Relaxed surfaces of Mn5Fe5Si6 (Amm2)

Miller indices refer to the conventional cell with roughly a = 4.7 Å, b = 11.7 Å, c = 6.9 Å. A slab's termination, or an adsorbate's site, needn't be the most stable one. Unless it was free, the lattice is the bulk crystal's, which may come from another functional.

A (211) slab (25 Fe, 25 Mn and 30 Si atoms, net moment 132.3 μB), relaxed in r2SCAN with the first 28 atoms held:
80
Lattice="6.8467 0 0 -0.2056 12.8611 0 0 0 24.7822" pbc="T T F"
Fe 4.225 3.475 10.587
Fe 0.699 9.904 10.584
Mn 3.403 6.349 10.719
Fe 1.532 12.68 10.758
Si 5.596 5.4 11.091
Si 6.21 11.843 11.086
Si 2.192 4.318 11.515
Si 2.742 10.767 11.508
Mn -0.012 3.44 11.858
Mn 4.953 9.81 11.882
Fe 0.82 6.216 12.028
Fe 4.141 12.648 12.032
Mn 2.447 2.07 12.395
Si 4.942 2.071 12.395
Si 0.05 8.464 12.409
Mn 2.568 8.502 12.395
Fe 4.225 4.329 12.767
Fe 0.699 10.761 12.771
Mn 0.083 0.774 12.903
Fe 5.058 7.105 12.942
Si 2.89 6.267 13.27
Si 2.069 12.685 13.275
Si 6.268 5.191 13.691
Si 5.513 11.603 13.698
Mn 3.309 10.726 14.042
Mn 1.633 4.234 14.066
Fe 4.346 0.641 14.212
Fe 0.82 7.073 14.216
Si 2.226 2.674 7.189
Si 2.738 9.071 7.191
Mn -0.022 1.883 7.534
Mn 4.899 8.095 7.646
Fe 0.803 4.501 7.668
Fe 4.188 10.895 7.659
Si 5 0.332 7.868
Si 0.022 6.722 7.897
Mn 2.551 0.426 8.145
Mn 2.457 6.819 8.099
Fe 4.246 2.497 8.396
Fe 0.682 8.962 8.375
Si 2.97 4.524 8.642
Mn -0.172 11.895 8.64
Si 2.028 10.945 8.653
Fe 5.026 5.577 8.771
Si 6.227 3.512 9.281
Si 5.522 9.85 9.298
Mn 1.654 2.595 9.735
Mn 3.271 9.075 9.738
Fe 0.855 5.345 9.827
Fe 4.135 11.77 9.809
Mn 6.084 1.222 10.202
Si 1.433 7.644 10.236
Mn 5.842 7.635 10.23
Si 3.579 1.188 10.274
Si 3.608 2.901 14.55
Si 1.416 9.36 14.542
Mn 5.831 9.377 14.535
Mn 6.084 2.933 14.579
Fe 1.697 1.566 14.981
Fe 4.211 5.199 14.991
Mn 3.328 7.982 15.014
Fe 0.705 11.647 14.972
Si 6.361 0.683 15.482
Si 5.585 7.164 15.465
Si 2.747 12.514 16.005
Si 2.152 6.05 16.122
Mn -0.075 5.189 16.163
Mn 4.952 11.528 16.196
Fe 4.34 1.576 16.415
Fe 0.774 8.021 16.414
Mn 2.542 3.711 16.649
Mn 2.43 10.186 16.677
Fe 4.83 8.97 16.784
Si 4.979 3.797 16.909
Si -0.027 10.192 16.928
Fe 4.295 6.107 17.123
Fe 0.634 12.496 17.139
Mn 0.076 2.352 17.193
Si 2.272 1.464 17.546
Si 2.872 7.952 17.578

A (031) slab (20 Fe, 20 Mn and 24 Si atoms, net moment 104.1 μB), relaxed in r2SCAN with the first 23 atoms held:
64
Lattice="4.6906 0 0 0 11.9769 0 0 0 27.7467" pbc="T T F"
Mn 0 8.897 11.373
Si 2.345 4.261 11.466
Fe 1.171 2.293 12.203
Fe 3.52 2.293 12.203
Fe 1.171 6.256 12.15
Fe 3.52 6.256 12.15
Si 0 4.277 12.833
Fe 2.345 8.762 13.026
Mn 2.345 11.668 12.972
Si 0 0.69 13.548
Si 0 7.84 13.548
Mn 0 10.249 13.761
Mn 2.345 4.258 13.986
Si 2.345 6.687 14.201
Si 2.345 1.853 14.266
Mn 0 2.85 14.796
Mn 0 5.715 14.751
Si 2.345 10.19 14.889
Fe 1.171 0.208 15.573
Fe 3.52 0.208 15.573
Fe 1.171 8.223 15.626
Fe 3.52 8.223 15.626
Si 0 10.207 16.256
Mn 2.345 4.313 7.313
Si 2.345 6.808 7.343
Si 2.345 1.863 7.397
Mn 0 2.739 7.846
Mn 0 5.945 7.818
Si 2.345 10.308 8.124
Fe 1.172 0.33 8.779
Fe 3.518 0.33 8.779
Fe 1.182 8.293 8.816
Fe 3.509 8.293 8.816
Si 0 10.298 9.195
Fe 2.345 2.864 9.613
Mn 2.345 5.777 9.606
Si 0 1.904 10.117
Si 0 6.717 10.116
Mn 0 4.3 10.289
Mn 2.345 10.3 10.611
Si 2.345 0.753 10.786
Si 2.345 7.912 10.859
Mn 0 11.739 11.281
Mn 2.345 5.573 16.441
Fe 2.345 2.856 16.473
Si 0 1.813 16.965
Si 0 6.606 16.974
Mn 0 4.213 17.264
Mn 2.345 10.197 17.407
Si 2.345 0.651 17.637
Si 2.345 7.765 17.652
Mn 0 8.765 18.193
Mn 0 11.648 18.182
Si 2.345 4.197 18.628
Fe 1.161 2.177 19.017
Fe 3.529 2.177 19.017
Fe 1.16 6.227 19.038
Fe 3.531 6.227 19.038
Si 0 4.199 19.731
Fe 2.345 8.757 19.755
Mn 2.345 11.679 19.901
Si 0 0.655 20.446
Si 0 7.777 20.437
Mn 0 10.187 20.65

A (110) slab (25 Fe, 25 Mn and 30 Si atoms, net moment 133.3 μB), relaxed in r2SCAN:
80
Lattice="6.9487 0 0 0 12.6975 0 0 0 24.7541" pbc="T T F"
Si 0.272 4.026 7.175
Si 6.611 10.317 7.207
Mn 4.423 9.37 7.621
Fe 5.138 12.138 7.643
Mn 2.444 3.086 7.678
Fe 1.792 5.78 7.67
Si 4.426 1.736 7.879
Si 2.329 8.076 7.939
Mn 6.815 1.817 8.079
Fe 5.132 3.963 8.31
Fe 6.804 8.209 8.277
Fe 1.738 10.297 8.347
Mn 2.585 0.416 8.642
Si 6.526 5.906 8.598
Mn 4.273 6.738 8.57
Si 0.349 12.233 8.62
Si 3.79 11.125 9.283
Si 3.094 4.746 9.368
Fe 5.218 0.307 9.808
Mn 0.797 3.974 9.755
Fe 1.663 6.65 9.827
Mn 6.055 10.331 9.755
Fe 3.412 2.573 10.236
Si 5.794 2.603 10.217
Mn 3.445 8.935 10.214
Si 1.014 8.951 10.242
Fe 5.184 4.889 10.504
Fe 1.71 11.242 10.502
Mn 0.904 1.341 10.665
Mn 5.971 7.631 10.684
Si 3.118 0.425 11.095
Si 3.748 6.73 11.086
Si 0.287 5.676 11.538
Si 6.596 12.021 11.527
Mn 2.492 4.738 11.878
Mn 4.36 11.094 11.859
Fe 5.174 1.178 12.036
Fe 1.703 7.532 12.033
Si 4.488 3.466 12.377
Mn 6.925 3.466 12.377
Si 2.332 9.814 12.377
Fe 6.831 9.814 12.377
Fe 5.174 5.753 12.718
Fe 1.703 12.096 12.721
Mn 2.492 2.193 12.876
Mn 4.36 8.535 12.895
Si 0.287 1.255 13.216
Si 6.596 7.607 13.227
Si 3.748 0.201 13.668
Si 3.118 6.506 13.659
Mn 0.904 5.59 14.089
Mn 5.971 11.997 14.07
Fe 5.184 2.042 14.25
Fe 1.71 8.387 14.252
Si 5.794 4.328 14.537
Fe 3.412 4.358 14.518
Si 1.014 10.678 14.512
Mn 3.445 10.693 14.54
Fe 1.663 0.282 14.927
Fe 5.218 6.624 14.946
Mn 0.797 2.957 14.999
Mn 6.055 9.297 14.999
Si 3.094 2.185 15.386
Si 3.79 8.504 15.471
Mn 2.585 6.515 16.112
Si 0.349 7.395 16.134
Mn 4.273 0.193 16.184
Si 6.526 1.025 16.157
Fe 5.132 2.969 16.444
Fe 1.738 9.331 16.407
Fe 6.804 11.42 16.477
Mn 6.815 5.114 16.675
Si 2.329 11.553 16.815
Si 4.426 5.195 16.875
Fe 1.792 1.151 17.084
Mn 2.444 3.845 17.076
Fe 5.138 7.49 17.111
Mn 4.423 10.259 17.133
Si 6.611 9.311 17.547
Si 0.272 2.905 17.579

A (013) slab (25 Fe, 25 Mn and 30 Si atoms, net moment 132.1 μB), relaxed in r2SCAN with the first 28 atoms held:
80
Lattice="4.6906 0 0 0 18.0368 0 0 0 24.7671" pbc="T T F"
Fe 1.171 0.963 10.509
Fe 3.52 0.963 10.509
Mn 2.345 6.311 10.711
Fe 2.345 10.919 10.68
Si 2.345 16.918 10.747
Si 2.345 13.263 10.808
Si 0 10.715 11.719
Si 0 14.311 11.686
Mn 0 3.294 11.774
Mn 0 16.703 11.843
Fe 1.171 8.622 12.012
Fe 3.52 8.622 12.012
Si 2.345 2.242 12.186
Mn 0 5.986 12.303
Mn 2.345 15.173 12.451
Si 0 0.94 12.602
Fe 1.171 12.541 12.782
Fe 3.52 12.541 12.782
Fe 2.345 4.46 12.953
Si 2.345 10.459 13.02
Mn 2.345 17.889 12.984
Si 2.345 6.804 13.081
Si 0 4.256 13.992
Si 0 7.852 13.959
Mn 0 14.872 14.047
Mn 0 10.244 14.116
Fe 1.171 2.164 14.285
Fe 3.52 2.164 14.285
Si 0 9.069 7.106
Si 0 5.617 7.151
Mn 0 11.472 7.243
Mn 0 16.164 7.282
Fe 1.153 3.508 7.602
Fe 3.538 3.508 7.602
Si 2.345 15.123 7.561
Mn 0 0.889 7.751
Mn 2.345 9.893 7.79
Si 0 13.846 7.914
Si 2.345 1.577 8.265
Si 2.345 5.388 8.274
Fe 1.167 7.411 8.309
Fe 3.524 7.411 8.309
Mn 2.345 12.706 8.425
Fe 2.345 17.301 8.455
Si 0 2.73 9.447
Si 0 17.172 9.429
Mn 0 9.72 9.529
Mn 0 5.128 9.598
Fe 1.169 15.055 9.743
Fe 3.521 15.055 9.743
Si 2.345 8.702 9.908
Mn 0 12.463 10.002
Mn 2.345 3.548 10.09
Si 0 7.383 10.353
Si 2.345 13.792 14.435
Mn 2.345 8.677 14.708
Mn 0 17.626 14.679
Si 0 12.512 14.865
Fe 2.345 16.071 15.003
Fe 1.168 6.086 15.057
Fe 3.522 6.086 15.057
Mn 2.345 11.465 15.192
Si 2.345 0.396 15.324
Si 2.345 3.996 15.328
Mn 0 8.433 16.32
Mn 0 3.89 16.363
Si 0 1.509 16.482
Fe 1.177 13.74 16.483
Fe 3.513 13.74 16.483
Si 0 15.756 16.522
Si 2.345 7.39 16.845
Mn 0 11.267 16.94
Mn 2.345 2.237 17.037
Fe 2.345 9.739 17.003
Fe 1.194 17.638 17.138
Fe 3.497 17.638 17.138
Si 0 6.147 17.275
Mn 2.345 5.062 17.488
Si 2.345 15.574 17.489
Si 2.345 12.043 17.606

A (051) slab (25 Fe, 25 Mn and 30 Si atoms, net moment 133.8 μB), relaxed in r2SCAN with the first 28 atoms held:
80
Lattice="4.6906 0 0 0 18.3463 0 0 0 24.5969" pbc="T T F"
Fe 1.171 11.413 10.419
Fe 3.52 11.413 10.419
Mn 0 3.268 10.512
Mn 0 16.976 10.638
Si 0 9.341 10.72
Si 0 5.683 10.753
Si 2.345 3.001 11.609
Si 2.345 6.692 11.675
Fe 2.345 13.712 11.747
Mn 2.345 9.107 11.849
Fe 1.171 0.93 11.966
Fe 3.52 0.93 11.966
Si 0 12.708 12.088
Mn 2.345 16.577 12.235
Mn 0 7.573 12.383
Si 2.345 11.453 12.514
Fe 1.171 4.833 12.653
Fe 3.52 4.833 12.653
Mn 0 15.035 12.746
Mn 0 10.396 12.873
Si 0 2.762 12.955
Si 0 17.45 12.988
Si 2.345 14.767 13.844
Si 2.345 0.113 13.91
Fe 2.345 7.132 13.981
Mn 2.345 2.528 14.084
Fe 1.171 12.697 14.2
Fe 3.52 12.697 14.2
Si 2.345 1.348 7.154
Si 2.345 16.17 7.195
Fe 2.345 8.527 7.385
Mn 2.345 3.765 7.461
Si 0 7.49 7.456
Fe 1.198 14.076 7.637
Fe 3.492 14.076 7.637
Mn 0 2.158 7.747
Mn 2.345 11.387 7.699
Si 2.345 6.248 7.923
Si 0 12.142 8.249
Mn 0 9.726 8.329
Si 0 15.954 8.272
Fe 1.172 17.982 8.272
Fe 3.518 17.982 8.272
Mn 0 5.146 8.359
Si 2.345 9.592 9.389
Fe 2.345 2.005 9.519
Si 2.345 13.239 9.454
Fe 1.169 7.488 9.723
Fe 3.522 7.488 9.723
Mn 2.345 15.661 9.69
Si 0 0.954 9.85
Mn 2.345 4.841 9.99
Mn 0 14.07 10.052
Si 2.345 18.03 10.295
Si 0 6.122 14.313
Mn 2.345 10.006 14.533
Mn 0 0.957 14.648
Si 2.345 4.847 14.759
Fe 1.17 16.613 14.906
Fe 3.52 16.613 14.906
Mn 0 8.439 14.981
Mn 0 3.798 15.118
Si 0 10.87 15.204
Si 0 14.519 15.245
Fe 2.345 0.718 16.157
Mn 2.345 14.393 16.248
Si 2.345 8.141 16.333
Fe 1.165 6.109 16.379
Fe 3.526 6.109 16.379
Si 2.345 11.964 16.374
Si 0 17.928 16.716
Mn 2.345 3.567 16.836
Mn 0 12.721 16.923
Fe 1.156 10.021 16.993
Fe 3.535 10.021 16.993
Si 2.345 16.752 17.077
Mn 0 1.966 17.245
Mn 0 15.61 17.376
Si 0 4.4 17.535
Si 0 7.947 17.458

A (021) slab (25 Fe, 25 Mn and 30 Si atoms, net moment 134.1 μB), relaxed in r2SCAN with the first 28 atoms held:
80
Lattice="4.6906 0 0 0 18.2309 0 0 0 24.6655" pbc="T T F"
Fe 1.171 3.815 10.5
Fe 3.52 3.815 10.5
Mn 0 11.922 10.536
Si 0 5.882 10.746
Mn 0 16.613 10.694
Si 0 9.516 10.779
Si 2.345 8.506 11.637
Mn 2.345 1.404 11.743
Si 2.345 12.076 11.655
Mn 2.345 6.079 11.882
Fe 1.171 14.164 11.953
Fe 3.52 14.164 11.953
Si 0 2.493 12.122
Fe 2.345 16.791 12.342
Mn 0 7.655 12.36
Si 2.345 3.77 12.608
Fe 1.171 10.282 12.749
Fe 3.52 10.282 12.749
Mn 0 0.158 12.785
Mn 0 4.849 12.942
Si 0 12.349 12.995
Si 0 15.983 13.028
Si 2.345 0.312 13.904
Si 2.345 14.973 13.886
Mn 2.345 7.871 13.992
Mn 2.345 12.546 14.131
Fe 1.171 2.4 14.201
Fe 3.52 2.4 14.201
Si 2.345 13.871 7.126
Mn 2.345 6.637 7.225
Si 2.345 17.365 7.19
Si 0 7.788 7.477
Mn 2.345 11.44 7.532
Fe 1.193 1.232 7.563
Fe 3.497 1.232 7.563
Mn 0 13.088 7.737
Fe 2.345 3.889 7.917
Si 2.345 8.999 7.948
Si 0 3.155 8.199
Fe 1.183 15.564 8.321
Fe 3.507 15.564 8.321
Si 0 17.587 8.295
Mn 0 5.508 8.357
Mn 0 10.079 8.425
Si 2.345 2.052 9.416
Si 2.345 5.623 9.409
Mn 2.345 13.231 9.546
Fe 1.167 7.714 9.695
Fe 3.524 7.714 9.695
Mn 2.345 17.851 9.679
Si 0 14.239 9.866
Mn 0 1.256 10.004
Fe 2.345 10.326 10.001
Si 2.345 15.552 10.379
Si 0 8.958 14.363
Fe 2.345 5.051 14.683
Mn 0 14.13 14.678
Si 2.345 10.218 14.813
Mn 0 6.65 15.016
Fe 1.174 16.737 14.993
Fe 3.517 16.737 14.993
Si 0 4.208 15.233
Mn 0 11.297 15.175
Si 0 0.592 15.286
Mn 2.345 0.711 16.289
Mn 2.345 14.335 16.281
Si 2.345 3.099 16.416
Si 2.345 6.93 16.436
Fe 1.161 8.958 16.432
Fe 3.53 8.958 16.432
Fe 2.345 11.525 16.741
Si 0 15.47 16.775
Mn 0 2.374 16.958
Fe 1.155 5.033 17.04
Fe 3.535 5.033 17.04
Si 2.345 16.671 17.2
Mn 0 13.055 17.331
Si 0 7.117 17.509
Mn 0 17.789 17.451
Si 0 10.67 17.574

A (211) slab (25 Fe, 25 Mn and 30 Si atoms, net moment 132.2 μB), relaxed in r2SCAN with the first 32 atoms held:
80
Lattice="6.8467 0 0 -0.2056 12.8611 0 0 0 25.1939" pbc="T T F"
Mn 2.447 0.36 10.628
Si 4.942 0.36 10.628
Si 0.05 6.754 10.642
Mn 2.568 6.791 10.627
Fe 4.225 2.618 11
Fe 0.699 9.05 11.004
Mn -0.123 11.924 11.136
Fe 5.058 5.394 11.175
Si 2.89 4.557 11.503
Si 2.069 10.975 11.508
Si 6.268 3.481 11.924
Si 5.513 9.893 11.931
Mn 1.633 2.524 12.299
Mn 3.309 9.016 12.275
Fe 0.82 5.362 12.449
Fe 4.141 11.791 12.445
Si 3.576 1.179 12.826
Mn 6.095 1.216 12.811
Si 1.416 7.646 12.811
Mn 5.767 7.645 12.812
Fe 4.225 3.475 13.188
Fe 0.699 9.904 13.184
Mn 3.403 6.349 13.319
Fe 1.532 12.68 13.358
Si 5.596 5.4 13.691
Si 6.21 11.843 13.686
Si 2.192 4.318 14.115
Si 2.742 10.767 14.108
Mn -0.012 3.44 14.459
Mn 4.953 9.81 14.483
Fe 0.82 6.216 14.629
Fe 4.141 12.648 14.632
Si 1.877 9.49 7.365
Si 6.269 1.811 7.608
Si 5.53 8.283 7.615
Mn 3.279 7.477 7.947
Mn 1.6 0.841 8.039
Fe 0.867 3.628 8.07
Fe 4.058 10.079 8.054
Si 1.443 5.928 8.332
Si 3.378 12.342 8.411
Mn 5.82 6.016 8.538
Mn 5.826 12.418 8.529
Fe 4.207 1.702 8.774
Fe 0.706 8.083 8.764
Mn 3.343 4.624 9.048
Si 5.552 3.674 9.082
Si 6.26 10.114 9.094
Fe 1.551 11.075 9.092
Si 2.198 2.581 9.715
Si 2.713 9.069 9.774
Mn 6.789 1.794 10.152
Fe 0.811 4.483 10.231
Mn 4.969 8.159 10.167
Fe 4.174 10.924 10.239
Mn 2.52 2.093 14.968
Si 4.954 2.061 14.955
Si 0.076 8.465 14.978
Mn 2.551 8.502 14.956
Mn 0.023 0.689 15.437
Fe 4.247 4.335 15.381
Fe 0.688 10.767 15.408
Fe 5.107 7.071 15.596
Si 2.862 6.252 15.869
Si 2.071 12.728 15.889
Si 6.293 5.2 16.488
Si 5.472 11.616 16.535
Mn 1.663 4.242 16.625
Mn 3.242 10.741 16.584
Fe 4.307 0.732 16.835
Fe 0.844 7.118 16.808
Mn 5.972 2.879 17.09
Mn 5.83 9.265 17.059
Fe 1.525 1.676 17.213
Si 1.435 9.351 17.35
Si 3.518 2.904 17.373
Fe 4.173 5.192 17.518
Mn 3.464 7.965 17.496
Fe 0.772 11.67 17.542
Si 6.405 0.653 17.995

A (131) slab (20 Fe, 20 Mn and 24 Si atoms, net moment 108 μB), relaxed in r2SCAN with the first 25 atoms held:
64
Lattice="8.2993 0 0 -0.2579 8.3798 0 0 0 25.0407" pbc="T T F"
Mn 3.356 3.322 10.822
Fe 8.226 0.559 10.851
Fe 5.41 1.266 10.866
Mn 7.32 3.41 10.913
Mn 5.292 5.434 10.877
Fe 2.478 6.144 10.894
Mn 7.975 6.09 11.641
Si 6.15 7.698 11.815
Si 1.278 4.289 11.867
Si 1.462 7.942 12.092
Fe 1.25 1.91 12.231
Fe 3.801 7.495 12.274
Si 3.621 1.48 12.371
Si 7.179 1.754 12.67
Si 3.731 5.131 12.67
Mn 5.37 3.35 12.842
Fe 2.578 3.266 13.616
Fe 8.061 3.973 13.631
Mn 6.007 6.029 13.587
Mn 7.943 8.141 13.642
Fe 5.387 0.472 13.658
Mn 1.672 6.117 13.678
Mn 2.584 0.417 14.406
Si 0.76 2.026 14.58
Si 3.929 6.997 14.632
Si 1.778 4.83 7.138
Si 6.544 8.124 7.074
Mn -0.123 6.321 7.393
Mn 0.773 0.614 8.007
Mn 4.723 0.582 8.093
Mn 2.632 2.734 8.087
Fe 8.186 3.419 8.093
Fe 5.307 6.239 8.061
Fe 2.477 7.014 8.248
Si 6.941 1.537 8.936
Si 3.508 4.966 8.933
Mn 5.367 3.387 9.026
Si 7.075 5.182 9.255
Fe 1.139 4.775 9.533
Fe 6.626 7.544 9.483
Si 0.681 7.161 9.643
Si 1.075 2.401 9.875
Si 4.263 7.401 9.895
Mn 2.735 0.631 10.055
Si 4.349 2.25 14.923
Fe 6.708 1.849 15.008
Fe 3.899 4.628 14.989
Si 6.254 4.193 15.115
Si 1.512 4.429 15.425
Si 6.34 7.845 15.433
Mn 7.963 6.024 15.562
Fe 2.272 6.684 16.229
Mn 0.504 0.382 16.358
Fe 7.996 3.216 16.47
Fe 5.229 5.967 16.454
Mn 4.512 0.347 16.556
Mn 2.493 2.441 16.55
Mn 5.28 3.245 17.138
Si 3.368 4.747 17.333
Si 6.741 1.347 17.396
Fe 1.096 4.677 17.732
Fe 6.652 7.426 17.721
Si 7.045 5.044 17.777
Si 0.566 6.871 17.848

A (013) slab (25 Fe, 25 Mn and 30 Si atoms, net moment 131.3 μB), relaxed in r2SCAN with the first 32 atoms held:
80
Lattice="4.6906 0 0 0 18.0368 0 0 0 27.0399" pbc="T T F"
Si 0 10.715 11.719
Si 0 14.311 11.686
Mn 0 3.294 11.774
Mn 0 16.703 11.843
Fe 1.171 8.622 12.012
Fe 3.52 8.622 12.012
Si 2.345 2.242 12.186
Mn 0 5.986 12.303
Mn 2.345 15.173 12.451
Si 0 0.94 12.602
Fe 1.171 12.541 12.782
Fe 3.52 12.541 12.782
Fe 2.345 4.46 12.953
Si 2.345 10.459 13.02
Mn 2.345 17.889 12.984
Si 2.345 6.804 13.081
Si 0 4.256 13.992
Si 0 7.852 13.959
Mn 0 14.872 14.047
Mn 0 10.244 14.116
Fe 1.171 2.164 14.285
Fe 3.52 2.164 14.285
Si 2.345 13.82 14.459
Mn 0 17.564 14.575
Mn 2.345 8.715 14.724
Si 0 12.518 14.874
Fe 1.171 6.083 15.054
Fe 3.52 6.083 15.054
Fe 2.345 16.039 15.226
Si 2.345 4.001 15.293
Mn 2.345 11.431 15.257
Si 2.345 0.346 15.354
Si 0 9.06 7.095
Mn 0 11.535 7.312
Mn 2.345 9.952 7.82
Si 0 13.874 8.038
Si 2.345 5.394 8.347
Fe 1.174 7.434 8.34
Fe 3.517 7.434 8.34
Mn 2.345 12.844 8.397
Mn 0 5.079 9.205
Si 0 2.66 9.387
Si 0 17.172 9.443
Mn 0 9.656 9.547
Fe 1.167 15.05 9.758
Fe 3.524 15.05 9.758
Si 2.345 8.695 9.927
Mn 2.345 3.445 9.972
Mn 0 12.449 10.071
Si 0 7.291 10.346
Fe 1.171 0.97 10.54
Fe 3.519 0.97 10.54
Fe 2.345 10.928 10.634
Si 2.345 16.947 10.556
Mn 2.345 6.243 10.704
Si 2.345 13.265 10.797
Si 0 1.391 16.241
Mn 0 8.498 16.337
Mn 0 3.781 16.47
Fe 1.178 13.717 16.537
Fe 3.513 13.717 16.537
Si 0 15.786 16.515
Si 2.345 7.416 16.714
Mn 2.345 2.243 16.921
Mn 0 11.234 17.03
Si 0 6.092 17.131
Fe 1.178 17.683 17.321
Fe 3.512 17.683 17.321
Mn 2.345 5.068 17.467
Si 2.345 15.577 17.556
Si 2.345 12.007 17.662
Fe 2.345 9.598 17.761
Mn 0 1.861 18.632
Fe 1.171 7.336 18.738
Fe 3.519 7.336 18.738
Si 0 9.361 18.69
Si 2.345 0.896 18.971
Mn 0 4.837 19.208
Fe 2.345 3.274 19.253
Si 2.345 5.629 19.891

A (051) slab (25 Fe, 25 Mn and 30 Si atoms, net moment 132.3 μB), relaxed in r2SCAN with the first 32 atoms held:
80
Lattice="4.6906 0 0 0 18.3463 0 0 0 26.7652" pbc="T T F"
Si 2.345 1.608 11.543
Si 2.345 5.3 11.609
Fe 2.345 12.319 11.681
Mn 2.345 7.714 11.783
Fe 1.171 17.884 11.9
Fe 3.52 17.884 11.9
Si 0 11.316 12.021
Mn 2.345 15.184 12.169
Mn 0 6.181 12.316
Si 2.345 10.061 12.447
Fe 1.171 3.44 12.587
Fe 3.52 3.44 12.587
Mn 0 13.642 12.68
Mn 0 9.004 12.806
Si 0 1.369 12.889
Si 0 16.057 12.922
Si 2.345 13.375 13.777
Si 2.345 17.066 13.844
Fe 2.345 5.739 13.915
Mn 2.345 1.135 14.017
Fe 1.171 11.304 14.134
Fe 3.52 11.304 14.134
Si 0 4.736 14.256
Mn 2.345 8.605 14.404
Mn 0 17.947 14.551
Si 2.345 3.481 14.682
Fe 1.171 15.207 14.821
Fe 3.52 15.207 14.821
Mn 0 7.063 14.914
Mn 0 2.424 15.041
Si 0 13.136 15.123
Si 0 9.478 15.156
Si 2.345 18.273 7.049
Mn 2.345 2.374 7.52
Mn 0 0.72 7.692
Si 2.345 4.854 7.954
Fe 1.166 16.567 8.224
Fe 3.524 16.567 8.224
Mn 0 3.952 8.273
Si 0 14.517 8.289
Mn 2.345 14.251 9.328
Si 2.345 8.185 9.356
Si 2.345 11.786 9.358
Fe 2.345 0.513 9.454
Fe 1.182 6.067 9.682
Fe 3.508 6.067 9.682
Si 0 17.881 9.808
Mn 0 12.569 9.891
Mn 2.345 3.449 10.003
Si 2.345 16.571 10.236
Mn 0 1.865 10.362
Si 0 7.97 10.442
Fe 1.17 10.02 10.396
Fe 3.521 10.02 10.396
Mn 0 15.53 10.547
Si 0 4.268 10.669
Si 2.345 10.481 16.04
Fe 2.345 17.574 16.118
Fe 1.167 4.715 16.339
Fe 3.524 4.715 16.339
Si 2.345 6.78 16.257
Mn 2.345 12.901 16.254
Si 0 16.572 16.466
Mn 2.345 2.142 16.786
Mn 0 11.364 16.76
Si 2.345 15.24 16.906
Fe 1.162 8.693 17.087
Fe 3.528 8.693 17.087
Mn 0 14.238 17.278
Si 0 2.958 17.426
Si 0 6.581 17.359
Mn 0 0.5 17.462
Fe 2.345 11.018 18.295
Si 2.345 0.171 18.356
Fe 1.163 16.474 18.507
Fe 3.527 16.474 18.507
Si 0 9.954 18.766
Mn 2.345 13.896 18.972
Mn 0 12.302 19.417
Si 0 14.797 19.722

A (111) slab (15 Fe, 15 Mn and 18 Si atoms, net moment 80.1 μB), relaxed in r2SCAN with the first 18 atoms held:
48
Lattice="6.8467 0 0 3.3205 7.6061 0 0 0 25.2366" pbc="T T F"
Mn 6.929 3.547 10.712
Mn 8.48 7.196 10.832
Si 2.275 2.744 11.341
Fe 0.905 0.756 11.411
Si 3.576 6.059 11.723
Mn 6.095 6.09 11.699
Fe 4.346 3.796 12.004
Si 5.718 1.829 12.057
Mn 3.514 1.088 12.638
Fe 8.584 4.909 12.624
Si 6.416 4.201 13.178
Fe 7.751 2.2 13.254
Si 4.942 7.536 13.545
Mn 9.293 7.536 13.546
Si 2.948 3.291 13.891
Fe 4.346 5.244 13.853
Mn 6.929 6.44 14.404
Mn 5.159 2.482 14.525
Mn 8.452 4.365 7.355
Si 2.055 0.038 7.683
Fe 4.288 5.477 7.693
Si 3.64 3.199 7.967
Mn 6.101 3.282 8.075
Fe 4.219 0.896 8.275
Si 9.041 6.628 8.266
Mn 6.746 5.899 8.842
Fe 1.762 2.115 8.939
Si 6.435 1.229 9.284
Fe 4.192 6.86 9.6
Si 4.955 4.648 9.857
Mn 2.464 4.675 9.901
Fe 4.362 2.32 10.143
Si 2.919 0.383 10.187
Si 9.136 5.636 15.036
Fe 7.74 3.686 15.119
Mn 2.763 1.347 15.348
Si 7.128 1.367 15.399
Fe 4.327 6.723 15.68
Si 5.695 4.779 15.898
Fe 5.19 0.227 16.16
Mn 3.475 3.976 16.382
Fe 7.834 5.125 16.978
Si 6.336 6.991 16.974
Mn 5.989 2.74 17.164
Si 1.589 2.83 17.34
Fe 0.969 0.563 17.545
Si 2.949 6.251 17.555
Mn 3.658 1.604 17.876

A (021) slab (25 Fe, 25 Mn and 30 Si atoms, net moment 132.2 μB), relaxed in r2SCAN with the first 32 atoms held:
80
Lattice="4.6906 0 0 0 18.2309 0 0 0 26.9141" pbc="T T F"
Si 2.345 8.506 11.637
Mn 2.345 1.404 11.743
Si 2.345 12.076 11.655
Mn 2.345 6.079 11.882
Fe 1.171 14.164 11.953
Fe 3.52 14.164 11.953
Si 0 2.493 12.122
Fe 2.345 16.791 12.342
Mn 0 7.655 12.36
Si 2.345 3.77 12.608
Fe 1.171 10.282 12.749
Fe 3.52 10.282 12.749
Mn 0 0.158 12.785
Mn 0 4.849 12.942
Si 0 12.349 12.995
Si 0 15.983 13.028
Si 2.345 0.312 13.904
Si 2.345 14.973 13.886
Mn 2.345 7.871 13.992
Mn 2.345 12.546 14.131
Fe 1.171 2.4 14.201
Fe 3.52 2.4 14.201
Si 0 8.96 14.371
Fe 2.345 5.027 14.591
Mn 0 14.122 14.608
Si 2.345 10.237 14.857
Mn 0 6.625 15.034
Fe 1.171 16.749 14.997
Fe 3.52 16.749 14.997
Si 0 0.585 15.243
Mn 0 11.316 15.191
Si 0 4.219 15.277
Si 2.345 13.908 7.115
Mn 2.345 11.399 7.607
Mn 0 13.099 7.734
Si 2.345 8.987 8.097
Mn 0 9.912 8.376
Fe 1.176 15.565 8.359
Fe 3.515 15.565 8.359
Si 0 17.601 8.389
Mn 2.345 17.902 9.344
Si 2.345 2.123 9.368
Si 2.345 5.633 9.454
Mn 2.345 13.282 9.553
Fe 1.174 7.726 9.744
Fe 3.516 7.726 9.744
Mn 0 1.362 9.9
Si 0 14.233 9.881
Fe 2.345 10.35 10.1
Si 2.345 15.631 10.381
Fe 1.179 3.804 10.542
Fe 3.512 3.804 10.542
Si 0 5.843 10.543
Mn 0 11.896 10.471
Mn 0 16.62 10.679
Si 0 9.518 10.767
Si 2.345 3.194 16.144
Mn 2.345 14.273 16.267
Mn 2.345 0.783 16.435
Si 2.345 6.852 16.381
Fe 1.163 8.936 16.456
Fe 3.528 8.936 16.456
Si 0 15.35 16.614
Mn 0 2.363 16.848
Fe 2.345 11.502 16.889
Si 2.345 16.648 17.035
Fe 1.165 4.964 17.221
Fe 3.525 4.964 17.221
Mn 0 17.698 17.421
Si 0 7.074 17.482
Si 0 10.665 17.566
Mn 0 13.101 17.672
Mn 2.345 2.785 18.525
Si 2.345 13.357 18.597
Fe 1.169 15.385 18.632
Fe 3.522 15.385 18.632
Si 0 3.707 18.909
Fe 2.345 17.668 19.143
Mn 0 1.253 19.411
Si 0 17.053 19.858
